Relaxed crystal structures

PrMgZn4 (F-43m), relaxed in r2SCAN:
{"group": "F-43m", "cell": {"a": 7.634}, "sites": [["Pr", "4a", 0, 0, 0], ["Mg", "4c", 0.25, 0.25, 0.25], ["Zn", "16e", 0.6255, 0.6255, 0.6255]]}

PrPd4Zn2 (I4/mmm), relaxed in r2SCAN:
{"group": "I4/mmm", "cell": {"a": 6.714, "c": 5.28}, "sites": [["Pr", "2a", 0, 0, 0], ["Zn", "4d", 0, 0.5, 0.25], ["Pd", "8h", 0.2991, 0.2991, 0]]}

Li2PrZn4 (I4/mmm), relaxed in r2SCAN:
{"group": "I4/mmm", "cell": {"a": 6.98, "c": 5.047}, "sites": [["Pr", "2a", 0, 0, 0], ["Li", "4d", 0, 0.5, 0.25], ["Zn", "8h", 0.3105, 0.3105, 0]]}

PrMg2Rh2Zn2 (P42/mnm), relaxed in r2SCAN:
{"group": "P4_2/mnm", "cell": {"a": 6.779, "c": 5.436}, "sites": [["Pr", "2a", 0, 0, 0], ["Mg", "4d", 0, 0.5, 0.25], ["Rh", "4f", 0.2973, 0.2973, 0], ["Zn", "4g", 0.3248, 0.6752, 0]]}

Sc2Mg4Cu5Zn3 (R-3m), relaxed in r2SCAN:
{"group": "R-3m", "cell": {"a": 4.451, "c": 38.483}, "sites": [["Zn", "3a", 0, 0, 0], ["Cu", "6c", 0, 0, 0.0652], ["Mg", "6c", 0, 0, 0.1419], ["Zn", "6c", 0, 0, 0.2131], ["Mg", "6c", 0, 0, 0.2881], ["Cu", "6c", 0, 0, 0.3557], ["Sc", "6c", 0, 0, 0.4263], ["Cu", "3b", 0, 0, 0.5]]}
